Relaxed surfaces of GaMgLi2 (F-43m)

Miller indices refer to the conventional cell with roughly a = 6.5 Å. A slab's termination, or an adsorbate's site, needn't be the most stable one. Unless it was free, the lattice is the bulk crystal's, which may come from another functional.

A (111) slab (4 Ga, 8 Li and 4 Mg atoms), relaxed in r2SCAN with the first 6 atoms held:
16
Lattice="4.5922 0 0 -2.2961 3.9769 0 0 0 28.3806" pbc="T T F"
Mg 0 0 11.847
Ga 0 2.651 12.784
Li 2.296 1.326 13.722
Li 0 0 14.659
Mg 0 2.651 15.596
Ga 2.296 1.326 16.534
Li 0 2.651 7.32
Mg 2.296 1.326 8.386
Ga 0 0 8.873
Li 0 2.651 10.032
Li 2.296 1.326 11.114
Li 0 0 17.356
Li 0 2.651 18.391
Mg 2.296 1.326 19.503
Ga 0 0 20.059
Li 0 2.651 21.146

A (111) slab (8 Ga, 16 Li and 8 Mg atoms), relaxed in r2SCAN with the first 14 atoms held:
32
Lattice="4.5922 0 0 0 7.9539 0 0 0 29.3179" pbc="T T F"
Mg 0 0 11.847
Mg 2.296 3.977 11.847
Ga 0 2.651 12.784
Ga 2.296 6.628 12.784
Li 2.296 1.326 13.722
Li 0 5.303 13.722
Li 0 0 14.659
Li 2.296 3.977 14.659
Mg 0 2.651 15.596
Mg 2.296 6.628 15.596
Ga 2.296 1.326 16.534
Ga 0 5.303 16.534
Li 0 0 17.471
Li 2.296 3.977 17.471
Li 0 2.704 7.42
Mg 2.296 1.07 8.159
Mg 0 5.521 8.152
Ga 2.296 3.878 8.858
Ga 0 0.1 9.123
Li 2.296 6.611 9.9
Li 0 2.668 10.063
Li 2.296 1.314 10.909
Li 0 5.31 10.946
Li 0 2.711 18.409
Li 2.296 6.556 18.412
Mg 2.296 1.269 19.305
Mg 0 5.359 19.553
Ga 2.296 3.894 20.154
Ga 0 0.102 20.465
Li 0 2.825 21.112
Li 2.296 6.428 21.242
Li 2.296 1.303 22.007

A (110) slab (7 Ga, 14 Li and 7 Mg atoms), relaxed in r2SCAN:
28
Lattice="4.5922 0 0 0 6.4943 0 0 0 28.0965" pbc="T T F"
Mg 2.296 1.451 6.974
Li 2.296 4.981 7.145
Ga 0 0.071 7.337
Li 0 3.148 7.288
Ga 2.296 3.168 9.251
Li 2.296 0.074 9.43
Mg 0 4.859 9.493
Li 0 1.651 9.589
Mg 2.296 1.641 11.733
Li 2.296 4.881 11.739
Ga 0 0.013 11.766
Li 0 3.253 11.854
Li 2.296 0.022 14.048
Li 0 1.622 14.048
Ga 2.296 3.253 14.048
Mg 0 4.911 14.048
Li 0 3.253 16.243
Ga 0 0.013 16.331
Mg 2.296 1.641 16.363
Li 2.296 4.881 16.358
Li 0 1.651 18.507
Mg 0 4.859 18.603
Li 2.296 0.074 18.667
Ga 2.296 3.168 18.846
Ga 0 0.071 20.759
Li 0 3.148 20.809
Li 2.296 4.981 20.951
Mg 2.296 1.451 21.123

A (331) slab (7 Ga, 14 Li and 7 Mg atoms), relaxed in r2SCAN with the first 10 atoms held:
28
Lattice="4.5922 0 0 2.2961 10.0084 0 0 0 24.3768" pbc="T T F"
Mg 2.296 8.955 10.512
Ga 4.592 7.375 10.885
Li 2.296 5.794 11.257
Li 4.592 4.214 11.63
Mg 2.296 2.634 12.002
Ga 4.592 1.054 12.375
Li 4.592 9.482 12.747
Li 2.296 7.901 13.12
Mg 4.592 6.321 13.492
Ga 2.296 4.741 13.865
Li 4.593 3.109 7.335
Mg 2.297 1.356 7.619
Ga 4.594 0.027 8.014
Li 4.592 8.547 8.314
Li 2.295 6.894 8.449
Mg 4.59 5.29 9.144
Ga 2.295 3.714 9.198
Li 4.593 2.136 9.827
Li 2.295 0.498 10.255
Li 4.593 3.184 14.059
Li 2.296 1.51 14.579
Mg 2.295 9.899 15.109
Ga 4.592 8.366 15.254
Li 2.298 6.964 15.733
Li 4.593 5.21 16.021
Ga 4.595 2.213 16.54
Mg 2.299 3.562 16.5
Li 2.297 0.451 17.138

A (100) slab (5 Ga, 10 Li and 5 Mg atoms), relaxed in r2SCAN with the first 8 atoms held:
20
Lattice="4.5922 0 0 0 4.5922 0 0 0 28.9322" pbc="T T F"
Ga 0 0 12.031
Li 2.296 2.296 12.031
Li 2.296 0 13.654
Mg 0 2.296 13.654
Li 0 0 15.278
Ga 2.296 2.296 15.278
Mg 2.296 0 16.901
Li 0 2.296 16.901
Li 2.296 0 7.188
Mg 0 2.296 7.239
Ga 2.296 2.296 8.708
Li 0 0 8.899
Mg 2.296 0 10.396
Li 0 2.296 10.433
Li 2.296 2.296 18.502
Ga 0 0 18.563
Li 2.296 0 20.156
Mg 0 2.296 20.177
Ga 2.296 2.296 21.658
Li 0 0 22.148
